Relaxed crystal structures

AgHgAsS3 (Cc), relaxed in r2SCAN:
{"group": "Cc", "cell": {"a": 6.698, "b": 11.341, "c": 7.846, "beta": 114.07}, "sites": [["Ag", "4a", 0, 0.0198, 0], ["Hg", "4a", 0.0242, 0.3184, 0.5344], ["As", "4a", 0.0276, 0.3531, 0.0485], ["S", "4a", 0.395, 0.3753, 0.1935], ["S", "4a", 0.4263, 0.0094, 0.1742], ["S", "4a", 0.4689, 0.2855, 0.7375]]}

Ag3AsI6 (R3), relaxed in r2SCAN:
{"group": "R3", "cell": {"a": 7.811, "c": 22.016}, "sites": [["As", "3a", 0, 0, 0], ["I", "9b", 0.3179, 0.0294, 0.9459], ["I", "9b", 0.3168, 0.3359, 0.1014], ["Ag", "9b", 0.9742, 0.3252, 0.1514]]}

Cs2AgAsCl6 (Fm-3m), relaxed in r2SCAN:
{"group": "Fm-3m", "cell": {"a": 10.438}, "sites": [["Cs", "8c", 0.25, 0.25, 0.25], ["Ag", "4a", 0, 0, 0], ["As", "4b", 0.5, 0.5, 0.5], ["Cl", "24e", 0.2592, 0, 0]]}

NaAgAs2S4 (P1), relaxed in r2SCAN:
{"group": "P1", "cell": {"a": 6.725, "b": 5.662, "c": 5.563, "alpha": 89.58, "beta": 110.99, "gamma": 67.31}, "sites": [["As", "1a", 0, 0.215, 0], ["As", "1a", -0.0026, 0.7866, 0.4994], ["S", "1a", 0.9328, 0.2128, 0.384], ["S", "1a", 0.9133, 0.86, 0.8742], ["S", "1a", 0.3818, 0.0568, 0.1558], ["S", "1a", 0.3793, 0.5937, 0.6547], ["Ag", "1a", 0.4515, 0.0896, 0.7206], ["Na", "1a", 0.4358, 0.5327, 0.1813]]}

NaAgAs2S4 (P1), relaxed in r2SCAN:
{"group": "P1", "cell": {"a": 5.702, "b": 6.904, "c": 5.427, "alpha": 111.55, "beta": 88.07, "gamma": 65.82}, "sites": [["As", "1a", 0.892, 0.216, 0.108], ["As", "1a", 0.1, 0.7971, 0.4082], ["S", "1a", 0.8321, 0.214, 0.5332], ["S", "1a", 0.0465, 0.8034, 0.8361], ["S", "1a", 0.2556, 0.2571, 0.1165], ["S", "1a", 0.5014, 0.7608, 0.3589], ["Ag", "1a", 0.3916, 0.2091, 0.6298], ["Na", "1a", 0.5791, 0.7482, 0.8533]]}

NaAgAs2S4 (P1), relaxed in r2SCAN:
{"group": "P1", "cell": {"a": 5.715, "b": 5.721, "c": 5.508, "alpha": 90.79, "beta": 88.5, "gamma": 92.82}, "sites": [["As", "1a", 0.044, 0.213, 0], ["As", "1a", 0.9219, 0.7969, 0.496], ["S", "1a", 0.9746, 0.1951, 0.4239], ["S", "1a", -0.0173, 0.8157, 0.9171], ["S", "1a", 0.4268, 0.2551, 0.9897], ["S", "1a", 0.5402, 0.7563, 0.4863], ["Ag", "1a", 0.4981, 0.2937, 0.5118], ["Na", "1a", 0.4759, 0.7566, 0.9877]]}

NaAgAs2S4 (P1), relaxed in r2SCAN:
{"group": "P1", "cell": {"a": 5.701, "b": 6.65, "c": 5.412, "alpha": 113.63, "beta": 88.98, "gamma": 67.94}, "sites": [["As", "1a", 0.956, 0.209, 0.104], ["As", "1a", 0.0793, 0.7609, 0.3802], ["S", "1a", 0.898, 0.2053, 0.5233], ["S", "1a", 0.1356, 0.7683, 0.8091], ["S", "1a", 0.3269, 0.2518, 0.1211], ["S", "1a", 0.7031, 0.7366, 0.3606], ["Ag", "1a", 0.4027, 0.2374, 0.6366], ["Na", "1a", 0.6435, 0.7347, 0.8604]]}

NaAgAs2S4 (P1), relaxed in r2SCAN:
{"group": "P1", "cell": {"a": 5.637, "b": 6.98, "c": 5.559, "alpha": 120.45, "beta": 87.65, "gamma": 75.28}, "sites": [["As", "1a", 0.892, 0.216, 0.108], ["As", "1a", 0.1367, 0.7166, 0.3554], ["S", "1a", 0.8389, 0.2524, 0.5251], ["S", "1a", 0.0636, 0.8031, 0.8222], ["S", "1a", 0.2693, 0.3009, 0.127], ["S", "1a", 0.514, 0.7471, 0.3278], ["Ag", "1a", 0.4213, 0.1929, 0.6078], ["Na", "1a", 0.5848, 0.737, 0.8252]]}

AgAsS2 (Cc), relaxed in r2SCAN:
{"group": "Cc", "cell": {"a": 7.838, "b": 7.602, "c": 6.337, "beta": 115.27}, "sites": [["Ag", "4a", 0, 0.1223, 0], ["As", "4a", 0.0036, 0.3745, 0.5132], ["S", "4a", 0.3304, 0.3427, 0.0483], ["S", "4a", 0.3437, 0.0998, 0.6035]]}

LiAgAs2S4 (P1), relaxed in r2SCAN:
{"group": "P1", "cell": {"a": 5.395, "b": 6.912, "c": 5.454, "alpha": 119.9, "beta": 88, "gamma": 73.81}, "sites": [["As", "1a", 0.892, 0.216, 0.108], ["As", "1a", 0.1526, 0.7111, 0.36], ["S", "1a", 0.8425, 0.2647, 0.5403], ["S", "1a", 0.0848, 0.7916, 0.8312], ["S", "1a", 0.2864, 0.2938, 0.1205], ["S", "1a", 0.5512, 0.7364, 0.3256], ["Ag", "1a", 0.4027, 0.1949, 0.5901], ["Li", "1a", 0.6205, 0.6975, 0.8287]]}
